Relaxed structures: amorphous SiO2/HfO2 with an oxide layer of 50% Bi and 50% Ce

Each slab has the added oxide between SiO2 below and HfO2 above. Learned potentials melted, quenched and relaxed it. DFT then relaxed only its middle, for up to 12 steps.

A slab (Bi4Ce4Hf24O110Si24), relaxed in r2SCAN:
166
Lattice="10.5 0 0 0 10.5 0 0 0 30" pbc="T T F"
O 1.498 8.148 5.397
O 4.139 8.991 5.526
O 9.318 9.075 5.498
O 3.448 6.298 5.816
O 6.758 9.815 5.766
Si 2.994 7.885 6
Si 0.307 8.926 6.188
O 0.81 10.486 6.291
Si 8.231 9.89 6.425
Si 5.265 9.789 6.452
O 5.073 0.924 6.627
O 8.931 0.849 6.816
O 4.364 3.748 6.857
O 0.397 2.699 7.069
Si 3.603 5.219 7.077
Si 0.012 1.104 7.179
Si 4.455 2.186 7.464
O 2.082 4.79 7.508
O 2.825 8.132 7.607
O 10.45 8.149 7.606
O 2.952 1.601 7.662
O 5.263 8.869 7.83
O 8.076 9.159 7.858
Si 1.056 3.74 8.178
O 4.382 6.175 8.185
O 8.307 6.559 8.277
Si 9.045 8.014 8.436
Si 4.171 7.804 8.466
O 0.596 0.721 8.677
O 5.297 2.321 8.863
Si 2.056 1.378 8.995
O 6.665 4.502 8.978
O 10.365 4.466 8.984
O 1.796 2.94 9.377
Si 7.409 5.847 9.478
Si 6.463 3.091 9.683
O 7.94 2.359 9.907
O 9.256 8.123 10.041
O 4.035 7.942 10.051
O 6.31 6.729 10.234
O 2.733 0.753 10.322
Si 10.015 4.876 10.492
O 8.477 5.342 10.598
O 0.386 6.197 10.961
Si 8.966 2.268 11.188
O 5.919 3.363 11.181
Si 5.154 7.435 11.167
O 9.638 0.809 11.278
O 10.088 3.456 11.305
Si 10.058 7.597 11.345
O 5.94 8.79 11.616
O 6.132 0.883 11.838
O 0.402 8.918 11.775
Si 2.818 0.832 11.954
Si 6.425 2.381 12.357
O 4.484 6.681 12.407
O 3.832 10.164 12.414
Si 10.439 10.379 12.363
O 8.048 2.541 12.534
Si 5.466 10.048 12.475
O 1.367 0.616 12.634
O 3.373 2.248 12.567
O 9.233 7.163 12.668
Bi 2.546 5.714 13.561
O 5.717 2.779 13.719
O 9.606 10.279 13.734
O 0.29 5.185 13.904
Si 4.115 2.647 13.98
O 5.913 9.922 13.998
Si 9.741 6.459 14.058
O 3.662 4.123 14.483
O 8.47 5.694 14.73
Ce 9.173 3.381 14.937
O 0.074 7.541 14.953
O 3.908 1.564 15.122
Bi 4.973 8.218 15.228
Bi 7.926 10.214 15.302
O 7.968 1.848 15.371
O 7.01 7.879 15.531
O 2.681 6.198 15.605
Bi 0.802 9.81 15.622
O 0.422 2.358 15.668
Hf 4.016 4.882 16.712
O 5.17 9.752 16.714
O 9.564 9.832 16.738
O 5.848 4.158 16.805
Ce 7.373 6.089 16.759
O 5.081 6.672 16.813
O 9.072 4.259 16.877
Hf 4.039 0.902 16.989
O 2.31 3.675 17.014
Ce 0.731 6.462 17.02
O 1.861 8.568 16.998
O 2.034 0.95 17.074
Si 1.264 2.436 17.062
O 9.418 7.242 17.431
O 4.553 2.18 18.328
O 0.276 2.361 18.37
O 7.313 7.571 18.634
O 4.178 4.916 18.727
O 0.255 5.044 18.722
O 7.525 2.426 18.761
O 7.479 4.997 18.842
O 7.544 10.149 18.795
O 3.79 10.324 18.807
Hf 9.214 3.634 18.94
Hf 9.166 8.929 18.922
Hf 5.87 3.598 19.03
Ce 5.599 8.828 18.986
Hf 2.123 9.093 18.999
O 0.361 10.129 18.959
O 0.921 7.514 19.184
O 3.578 7.694 19.309
Hf 7.532 1.028 20.332
Hf 0.519 1.107 20.349
Hf 3.969 1.163 20.4
O 2.251 2.11 20.375
Hf 0.336 6.082 20.412
Hf 4.039 6.065 20.376
Hf 7.463 6.329 20.39
O 9.169 7.442 20.392
O 9.317 2.2 20.488
O 5.715 2.224 20.581
O 5.729 7.359 20.623
O 5.745 4.844 20.792
O 9.16 4.861 20.799
O 2.197 10.058 20.846
O 9.133 10.14 20.809
O 5.699 10.192 20.772
O 2.204 5.321 20.852
O 0.459 0.826 22.49
O 3.944 0.818 22.484
O 7.464 0.82 22.489
O 0.461 6.075 22.484
O 3.961 6.071 22.488
O 7.442 6.074 22.489
O 3.953 3.542 22.671
O 7.449 3.548 22.677
O 0.454 3.552 22.687
O 0.459 8.798 22.677
O 3.957 8.794 22.679
O 7.461 8.798 22.687
Hf 2.207 4.665 22.968
Hf 5.699 4.667 22.972
Hf 9.202 4.663 22.97
Hf 2.208 9.915 22.97
Hf 5.707 9.909 22.968
Hf 9.211 9.917 22.976
Hf 0.455 2.079 24.073
Hf 3.951 2.078 24.065
Hf 7.452 2.081 24.067
Hf 0.459 7.331 24.067
Hf 3.956 7.327 24.072
Hf 7.455 7.327 24.073
O 2.203 0.787 24.445
O 5.702 0.787 24.432
O 9.209 0.789 24.447
O 2.209 6.038 24.439
O 5.702 6.035 24.45
O 9.204 6.038 24.436
O 2.209 3.229 24.496
O 5.699 3.228 24.496
O 9.197 3.228 24.495
O 2.206 8.48 24.497
O 5.706 8.477 24.499
O 9.211 8.477 24.499

A slab (Bi4Ce4Hf24O110Si24), relaxed in r2SCAN:
166
Lattice="10.5 0 0 0 10.5 0 0 0 30" pbc="T T F"
O 9.98 6.447 5.351
O 8.835 9.25 5.371
O 1.002 4.284 5.697
O 8.344 1.584 5.778
Si 9.176 7.733 5.989
O 3.7 4.014 6.114
O 8.813 4.104 6.092
O 5.351 8.254 6.145
O 4.013 0.08 6.152
O 2.123 1.965 6.217
Si 10.143 5.045 6.191
O 7.734 7.048 6.181
Si 8.335 0.041 6.3
O 6.27 3.27 6.362
Si 2.203 3.553 6.522
Si 7.845 2.907 6.613
O 1.362 9.98 6.576
O 6.756 10.362 6.639
O 5.545 5.747 6.732
Si 2.582 0.539 6.805
Si 5.262 9.753 6.768
Si 5.084 4.227 6.931
Si 6.294 7.138 6.862
O 10.095 8.07 7.286
O 9.394 0.018 7.555
Si 0.196 9.522 7.641
O 10.331 5.324 7.793
O 1.98 3.914 8.111
O 7.871 2.614 8.228
O 2.798 0.661 8.404
O 6.611 7.559 8.409
O 4.989 9.603 8.355
O 4.756 4.007 8.5
Si 0.583 4.335 8.84
O 10.26 2.956 9.013
O 0.914 9.46 9.09
Si 4.128 0.247 9.253
O 4.96 1.614 9.52
O 9.139 7.955 9.528
Si 8.723 2.929 9.557
Si 7.51 8.118 9.656
Si 4.715 3.189 9.888
O 7.321 9.723 9.962
O 8.552 4.404 10.202
O 0.938 4.896 10.318
Si 10.426 8.768 10.26
O 3.238 3.434 10.55
O 8.359 1.711 10.573
O 3.644 10.168 10.684
O 3.125 6.138 10.759
Si 8.267 0.145 10.94
O 5.824 3.768 10.907
O 7.257 7.192 10.965
O 9.764 10.051 10.999
Si 2.434 4.756 11.064
O 0.365 7.626 11.281
Ce 9.221 6.042 11.413
Bi 4.774 7.309 11.402
Si 3.926 10.33 12.303
O 5.182 0.931 12.367
O 7.682 10.471 12.452
O 2.205 4.398 12.655
O 10.159 4.778 12.82
O 4.283 8.848 12.807
Bi 5.74 4.106 12.974
O 4.906 5.994 12.966
O 7.701 5.007 13.07
O 2.773 0.457 13.242
Si 6.506 0.754 13.266
Si 0.878 4.064 13.529
O 7.268 2.059 13.84
O 0.621 2.477 13.804
O 9.01 6.958 14.333
Si 8.225 5.526 14.537
O 6.013 10.382 14.519
Hf 2.026 1.244 14.892
Ce 9.193 1.492 14.914
O 0.164 0.042 14.973
O 1.115 4.739 15.021
O 3.255 2.796 15.214
O 6.748 5.801 15.232
O 9.044 4.45 15.472
Bi 3.157 4.809 15.689
Bi 9.651 8.302 15.911
Si 6.486 9.909 15.97
O 8.128 9.918 15.995
O 5.951 8.375 16.055
Si 6.489 6.869 16.417
O 0.844 2.226 16.454
O 2.593 0.156 16.614
Hf 0.006 4.015 16.836
O 8.732 2.068 16.858
O 8.061 7.019 16.984
O 1.801 7.657 16.961
O 5.734 0.306 17.079
O 5.151 6.347 17.17
O 1.89 4.808 17.429
Ce 3.384 8.857 17.522
Ce 1.444 1.162 18.428
O 10.068 5.347 18.421
O 10.15 7.862 18.569
O 3.477 2.195 18.725
O 6.751 2.68 18.701
O 10.289 2.864 18.688
Hf 1.394 6.522 18.724
Hf 8.541 1.594 18.814
Hf 5.311 1.196 18.883
O 6.902 5.329 18.922
O 3.314 7.12 18.909
O 6.705 7.853 18.855
Hf 8.468 6.639 19.09
O 1.805 9.695 19.084
O 9.962 0.221 19.248
Hf 5.166 6.43 19.232
O 4.75 9.875 19.459
O 7.176 0.293 19.571
O 1.709 4.851 20.077
O 4.824 4.746 20.236
Hf 0.001 8.972 20.212
Hf 3.236 3.459 20.331
Hf 6.824 3.875 20.309
Hf 10.344 4.005 20.349
Hf 6.464 9.085 20.347
O 8.68 5.155 20.591
O 1.213 7.454 20.626
O 1.511 2.353 20.722
O 8.577 2.567 20.663
O 8.572 8.053 20.656
O 5.117 2.289 20.758
O 5.212 7.552 20.87
O 3.298 3.596 22.406
O 6.802 3.601 22.408
O 10.299 3.598 22.403
O 10.304 8.847 22.415
O 3.313 8.85 22.413
O 6.808 8.852 22.418
O 3.304 1.074 22.603
O 6.804 1.077 22.61
O 10.304 1.073 22.597
O 3.304 6.327 22.601
O 6.804 6.327 22.608
O 10.304 6.326 22.601
Hf 1.553 2.192 22.887
Hf 5.053 2.192 22.894
Hf 8.555 2.192 22.891
Hf 1.555 7.442 22.896
Hf 5.055 7.444 22.9
Hf 8.555 7.446 22.901
Hf 3.3 4.856 23.987
Hf 6.802 4.857 23.992
Hf 10.302 4.856 23.986
Hf 3.305 10.108 23.995
Hf 6.806 10.11 23.999
Hf 10.306 10.11 23.993
O 1.552 0.76 24.419
O 5.052 0.759 24.424
O 8.559 0.761 24.421
O 1.551 3.567 24.356
O 5.051 3.567 24.361
O 8.553 3.568 24.36
O 1.553 6.006 24.417
O 5.05 6.006 24.423
O 8.555 6.007 24.421
O 1.557 8.818 24.365
O 5.056 8.82 24.37
O 8.556 8.819 24.373

A slab (Bi4Ce4Hf24O110Si24), relaxed in r2SCAN:
166
Lattice="10.5 0 0 0 10.5 0 0 0 30" pbc="T T F"
O 6.786 10.088 5.425
O 9.535 0.22 5.63
O 4.285 0.281 5.618
O 1.712 0.873 5.553
O 4.627 8.132 5.684
O 4.343 5.45 5.932
O 7.779 2.079 5.984
O 3.583 2.873 5.977
O 2.183 6.984 6
Si 5.308 9.598 6.036
Si 8.001 0.454 6.163
Si 3.167 1.306 6.186
O 9.868 6.897 6.309
Si 0.483 0.132 6.365
Si 3.774 6.914 6.396
O 8.024 4.979 6.576
O 0.832 9.074 6.638
Si 4.42 4.039 6.76
Si 0.841 7.464 6.788
Si 7.532 3.424 6.908
O 5.934 3.531 6.966
Si 8.569 6.41 7.199
O 7.524 7.674 7.441
O 5.565 9.463 7.633
O 7.997 10.326 7.692
O 0.487 0.898 7.812
O 3.092 1.121 7.791
O 3.866 6.94 8.04
Si 7.041 9.083 8.194
O 8.294 2.97 8.26
O 3.903 4.361 8.274
O 1.005 6.893 8.311
O 9.058 6.115 8.709
Si 1.804 0.98 8.757
Si 3.947 5.738 9.147
Si 10.383 6.697 9.469
O 5.603 5.86 9.581
O 6.16 2.247 9.707
Si 7.672 2.794 9.732
O 1.724 10.069 9.693
O 6.841 8.99 9.764
O 1.728 2.129 9.88
O 10.301 8.174 10.152
O 8.595 1.742 10.53
O 0.291 5.573 10.519
O 3.114 5.987 10.467
O 7.612 4.218 10.552
Si 6.663 5.58 10.766
Si 0.754 9.345 10.795
O 5.222 0.299 11.098
Si 5.393 1.926 11.126
O 3.981 2.674 11.058
O 7.82 6.636 11.234
Si 6.217 9.534 11.16
Si 2.407 2.432 11.341
O 10.204 10.423 11.405
Si 8.8 0.622 11.674
O 1.787 3.837 11.828
O 7.623 10.013 11.888
Si 0.693 4.995 11.96
O 5.534 8.332 11.984
O 5.763 5.314 12.097
O 1.562 8.646 12.066
Ce 3.99 6.663 12.341
O 6.275 2.457 12.37
O 2.265 1.321 12.489
O 9.886 4.513 12.752
O 1.451 6.178 12.839
O 8.72 1.501 13.039
Ce 7.832 3.86 13.128
Bi 7.816 7.51 13.148
Si 1.003 7.709 13.354
O 9.906 7.82 13.462
O 7.558 5.605 14.131
O 0.161 0.503 14.278
O 4.059 6.268 14.27
Hf 2.037 1.228 14.497
Si 9.339 1.375 14.557
O 1.865 7.935 14.696
O 1.887 3.104 14.8
O 9.36 2.95 14.943
O 3.695 0.558 15.39
O 8.421 0.614 15.622
Hf 0.383 4.248 15.659
O 9.616 5.726 16.049
Hf 3.351 6.824 16.078
Bi 4.56 3.521 16.319
O 4.219 8.592 16.377
O 1.229 0.765 16.503
O 1.894 5.443 16.466
Bi 10.444 9.501 16.5
O 5.961 0.167 16.592
Si 4.422 10.191 16.565
O 4.802 5.523 16.697
Bi 8.035 6.82 16.702
O 6.474 3.061 17.134
Hf 7.536 1.035 17.442
O 0.578 3.414 17.359
O 9.305 0.019 17.966
O 1.411 9.195 18.029
O 3.858 0.096 18.081
O 9.236 7.801 18.14
O 3.382 3.228 18.197
O 7.721 5.714 18.43
Hf 1.744 4.636 18.511
O 2.97 6.503 18.498
Ce 1.753 1.134 18.553
O 8.53 2.583 18.574
Hf 7.014 3.885 18.996
O 7.066 10.257 19.013
O 0.409 5.932 19.31
Hf 1.427 7.759 19.33
O 5.829 2.206 19.636
O 1.048 3.116 19.721
O 5.332 8.079 19.654
O 5.426 4.808 19.905
Hf 9.035 6.591 19.931
Ce 5.151 10.113 19.947
O 0.19 0.735 19.998
Hf 9.018 9.846 19.96
Hf 4.268 6.484 20.106
Hf 9.699 2.567 20.226
Hf 4.146 3.056 20.163
O 10.386 8.286 20.375
O 3.21 1.246 20.459
O 8.407 4.505 20.52
O 2.924 4.765 20.529
O 2.865 8.061 20.631
O 7.939 8.145 20.633
O 8.303 1.126 20.73
O 4.156 2.918 22.25
O 9.407 2.914 22.246
O 4.156 6.417 22.248
O 9.405 6.413 22.247
O 4.156 9.915 22.249
O 9.405 9.913 22.247
O 1.627 2.914 22.445
O 6.878 2.914 22.444
O 1.628 6.416 22.444
O 6.877 6.414 22.442
O 1.628 9.916 22.444
O 6.877 9.914 22.442
Hf 2.74 1.165 22.733
Hf 7.99 1.164 22.729
Hf 2.74 4.667 22.733
Hf 7.991 4.664 22.729
Hf 2.742 8.166 22.732
Hf 7.99 8.165 22.729
Hf 0.153 2.914 23.832
Hf 5.405 2.914 23.834
Hf 0.153 6.413 23.832
Hf 5.404 6.413 23.833
Hf 0.154 9.913 23.833
Hf 5.404 9.913 23.834
O 4.106 1.167 24.207
O 9.356 1.167 24.204
O 4.106 4.671 24.208
O 9.356 4.666 24.205
O 4.107 8.167 24.208
O 9.356 8.165 24.204
O 1.298 1.163 24.256
O 6.549 1.164 24.255
O 1.297 4.664 24.255
O 6.549 4.663 24.255
O 1.298 8.165 24.256
O 6.55 8.163 24.252

A slab (Bi4Ce4Hf24O110Si24), relaxed in r2SCAN:
166
Lattice="10.5 0 0 0 10.5 0 0 0 29" pbc="T T F"
O 10.209 9.089 5.023
O 7.659 10.104 5.013
O 9.969 1.146 5.11
O 5.818 1.536 5.128
O 5.078 9.391 5.088
O 4.571 6.675 5.204
O 2.568 8.235 5.223
O 1.618 2.688 5.373
Si 9.177 10.267 5.543
Si 6.171 0 5.589
O 4.926 4.071 5.574
O 2.42 5.132 5.614
Si 4.148 8.184 5.677
Si 1.2 8.951 5.737
O 1.77 10.483 5.749
O 7.561 3.459 5.762
Si 0.911 1.338 5.879
Si 6.017 2.934 5.967
Si 4.015 5.354 5.992
Si 1.333 4.062 6.208
O 10.188 4.301 6.215
Si 8.727 3.839 6.852
O 0.701 8.116 7.041
O 6.209 0.022 7.219
O 9.097 10.41 7.183
O 4.386 8.223 7.3
O 0.667 1.459 7.479
O 5.759 2.565 7.538
O 4.184 5.686 7.601
O 1.819 3.884 7.729
O 8.077 5.046 7.713
O 8.884 2.545 7.825
Si 9.695 1.157 8.069
Si 5.887 1.155 8.329
Si 4.749 7.035 8.36
O 6.361 6.863 8.57
Si 0.97 7.788 8.576
O 1.288 6.216 8.78
Si 7.362 5.659 9.002
O 2.203 8.761 8.994
Si 1.738 4.688 9.121
O 4.54 0.799 9.185
O 7.05 1.297 9.46
O 9.857 0.786 9.614
O 10.262 8.195 9.597
O 6.417 4.643 9.838
O 4.054 7.216 9.808
O 0.602 3.895 9.974
O 8.615 6.022 9.979
O 3.03 4.706 10.092
Si 2.973 8.312 10.347
Si 4.204 0.524 10.779
O 3.874 9.432 11.025
Si 6.987 1.402 11.089
Si 9.82 0.736 11.221
Si 0.106 8.318 11.183
O 1.693 7.921 11.334
Si 6.377 4.354 11.433
O 3.042 1.343 11.455
O 5.632 0.702 11.567
O 7.093 2.92 11.646
Si 0.532 3.594 11.561
Si 8.894 5.843 11.56
O 8.274 0.632 11.687
Si 3.292 4.761 11.716
O 10.493 9.842 11.719
O 0.035 2.069 11.826
O 4.846 4.255 11.915
O 9.56 7.308 12.006
O 9.924 4.694 12.068
O 7.395 5.477 12.159
O 1.998 3.813 12.285
O 3.174 6.158 12.434
Ce 2.672 1.524 13.736
Bi 3.497 7.666 13.923
Ce 7.307 8.483 13.979
O 4.385 2.305 14.203
O 5.452 6.895 14.215
O 8.855 9.729 14.44
O 5.877 9.835 14.368
O 0.745 1.374 14.72
Bi 6.205 3.275 15.085
O 3.257 0.02 15.171
O 2.25 6.817 15.365
O 4.719 4.564 15.753
O 7.339 7.722 15.927
Ce 10.327 10.445 15.889
Bi 0.183 6.357 16.039
Hf 5.046 10.39 16.12
Hf 5.57 6.277 16.224
O 6.369 1.493 16.317
O 7.245 4.975 16.294
O 0.06 8.367 16.294
O 4.644 8.329 16.381
Bi 2.809 8.245 17.588
O 8.909 10.366 17.676
O 3.897 6.239 17.828
O 1.053 0.055 17.905
O 8.909 3.053 17.95
O 1.19 6.218 17.905
O 9.122 6.456 17.883
O 3.792 10.481 17.863
Ce 7.797 8.354 18.013
O 6.306 10.124 17.975
O 3.703 3.061 18.12
O 1.21 3.118 18.157
O 6.428 6.525 18.151
Hf 7.595 1.441 18.3
O 6.436 3.168 18.254
Hf 7.758 4.784 18.316
Hf 2.493 1.441 18.546
Hf 2.574 4.728 18.512
O 3.958 8.333 19.477
Hf 10.251 3.074 19.58
Hf 10.417 6.625 19.589
O 9.219 8.408 19.624
Hf 5.054 10.075 19.623
Hf 10.392 10.118 19.564
Hf 5.072 3.099 19.684
Hf 5.092 6.601 19.668
O 9.157 1.302 19.758
O 9.242 4.847 19.8
O 3.913 1.327 20
O 6.462 1.3 20.022
O 3.937 4.852 19.975
O 1.149 8.35 20.001
O 1.203 1.337 20.116
O 1.269 4.912 20.085
O 6.488 4.892 20.08
O 6.415 8.372 20.061
O 0.058 3.103 21.731
O 5.309 3.105 21.735
O 0.063 6.606 21.733
O 5.312 6.604 21.734
O 0.061 10.108 21.733
O 5.312 10.107 21.735
O 2.587 3.105 21.933
O 7.837 3.104 21.93
O 2.59 6.603 21.931
O 7.84 6.604 21.928
O 2.59 10.105 21.931
O 7.838 10.105 21.937
Hf 1.476 1.353 22.216
Hf 6.726 1.354 22.22
Hf 1.476 4.854 22.218
Hf 6.725 4.854 22.217
Hf 1.478 8.354 22.217
Hf 6.727 8.354 22.219
Hf 4.061 3.104 23.322
Hf 9.313 3.103 23.318
Hf 4.064 6.603 23.321
Hf 9.312 6.603 23.319
Hf 4.063 10.104 23.32
Hf 9.316 10.103 23.322
O 0.111 1.355 23.69
O 2.918 1.355 23.744
O 5.359 1.356 23.693
O 8.17 1.356 23.746
O 0.108 4.854 23.688
O 2.917 4.855 23.746
O 5.359 4.853 23.691
O 8.168 4.854 23.741
O 0.11 8.355 23.689
O 2.919 8.355 23.743
O 5.36 8.352 23.691
O 8.169 8.351 23.745

A slab (Bi4Ce4Hf24O110Si24), relaxed in r2SCAN:
166
Lattice="10.5 0 0 0 10.5 0 0 0 30" pbc="T T F"
O 7.376 3.233 5.179
O 6.539 0.26 5.587
Si 7.037 1.801 5.964
O 9.09 5.178 6.079
O 6.461 5.6 6.133
Si 7.638 4.477 6.22
O 8.537 1.467 6.492
O 10.352 9.984 6.548
O 4.227 7.091 6.593
O 5.668 2.308 6.704
O 6.605 8.215 6.651
O 0.634 2.072 6.772
O 10.481 7.232 6.807
Si 6.073 9.755 6.803
O 4.453 9.65 6.94
Si 5.798 6.813 6.962
Si 9.944 0.983 7.078
O 2.06 8.692 7.074
O 3.15 3.108 7.169
O 0.946 4.693 7.181
Si 10.15 5.696 7.204
Si 0.469 8.68 7.324
Si 3.575 8.362 7.41
Si 1.544 3.213 7.51
O 7.687 3.846 7.718
Si 4.573 2.698 7.83
O 6.627 10.364 8.219
O 5.784 6.479 8.569
O 9.738 0.863 8.679
O 5.279 3.87 8.744
O 9.519 5.755 8.697
O 4.537 1.378 8.786
O 0.088 8.867 8.906
O 3.736 7.984 8.999
O 1.504 2.949 9.098
Si 6.876 3.673 9.102
Si 5.978 0.838 9.351
O 7.005 2.096 9.648
Si 4.736 6.926 9.739
Si 10.478 10.29 9.693
O 1.473 0.413 9.934
O 8.977 3.797 10.193
Si 9.449 5.358 10.263
Si 1.633 1.98 10.41
O 6.705 4.668 10.392
O 3.754 5.894 10.495
O 5.777 10.466 10.653
O 8.408 6.519 10.793
O 5.874 7.25 10.9
O 9.589 10.344 11.024
O 3.032 2.131 11.18
Si 6.937 6.037 11.177
O 0.124 5.568 11.333
O 0.408 2.279 11.434
Ce 8.849 1.969 11.466
Si 3.7 5.393 12.058
O 4.543 4.019 12.15
Si 5.775 0.109 12.27
Si 3.905 2.565 12.48
O 2.211 4.997 12.499
O 5.157 1.545 12.628
Si 0.9 5.903 12.721
O 6.914 5.775 12.786
O 1.302 7.494 12.832
O 7.307 10.448 12.776
O 8.135 3.351 12.915
O 5.012 9.328 12.891
O 4.178 6.553 13.066
Bi 10.319 8.959 13.643
Si 7.302 4.464 13.728
O 3.002 2.529 13.805
Ce 7.046 8.379 13.801
O 9.142 7.208 13.957
O 0.295 5.448 14.174
Ce 3.423 8.214 14.162
O 6.013 3.881 14.48
O 8.187 5.123 14.95
O 5.628 7.823 15.105
Si 9.579 5.981 15.175
O 1.204 8.871 15.176
O 8.47 9.3 15.183
O 3.829 9.823 15.363
Bi 3.387 2.338 15.82
O 1.439 2.905 16.221
O 3.962 4.317 16.458
Bi 6.114 4.353 16.528
O 10.136 4.881 16.547
O 9.487 7.095 16.507
O 3.168 7.491 16.55
O 6.239 2.338 16.889
O 6.676 10.161 16.888
Ce 4.92 8.915 17.063
Si 0.31 3.491 17.166
Hf 1.425 8.86 17.168
Hf 8.39 8.951 17.174
O 9.727 2.414 17.635
O 6.823 7.585 17.613
O 10.27 9.847 17.642
O 2.726 10.085 17.914
Bi 3.143 5.937 18.127
Hf 9.991 6.116 18.341
Hf 6.521 1.161 18.419
O 1.165 7.225 18.361
O 0.867 4.318 18.553
O 8.136 10.261 18.85
O 5.139 4.986 18.875
O 8.219 5.108 18.869
O 5.06 10.227 18.949
O 4.543 7.531 19.118
O 8.942 7.693 19.135
Hf 9.852 1.069 19.188
O 1.358 1.639 19.195
Hf 6.602 6.368 19.218
O 4.891 2.188 19.252
Hf 3.231 0.898 19.475
O 7.835 2.195 19.538
Hf 1.298 3.45 20.502
Hf 4.654 3.783 20.51
Hf 8.473 3.837 20.506
Hf 8.315 9.063 20.529
Hf 5.007 8.949 20.553
O 10.039 2.49 20.682
O 6.673 7.652 20.702
O 3.023 4.947 20.768
O 9.889 10.25 20.847
O 3.052 2.452 20.852
O 6.583 4.75 20.95
O 10.154 5.016 20.858
O 3.309 10.09 20.925
O 6.605 10.185 20.992
O 1.35 3.756 22.61
O 4.844 3.757 22.609
O 8.347 3.762 22.604
O 1.344 9.008 22.607
O 4.853 9.009 22.605
O 8.343 9.01 22.608
O 1.346 1.032 22.807
O 4.849 1.033 22.801
O 8.347 1.038 22.792
O 1.349 6.282 22.803
O 4.847 6.284 22.799
O 8.346 6.285 22.8
Hf 3.097 5.167 23.095
Hf 6.596 5.169 23.09
Hf 10.096 5.171 23.09
Hf 3.096 10.42 23.09
Hf 6.599 10.417 23.09
Hf 10.094 10.42 23.091
Hf 1.347 2.505 24.195
Hf 4.848 2.502 24.192
Hf 8.347 2.504 24.186
Hf 1.347 7.754 24.19
Hf 4.848 7.754 24.19
Hf 8.346 7.754 24.191
O 3.098 1.355 24.618
O 6.601 1.353 24.615
O 10.092 1.356 24.617
O 3.096 3.795 24.569
O 6.595 3.794 24.56
O 10.095 3.797 24.562
O 3.098 6.606 24.618
O 6.595 6.603 24.617
O 10.096 6.605 24.616
O 3.097 9.047 24.559
O 6.596 9.046 24.566
O 10.091 9.047 24.563
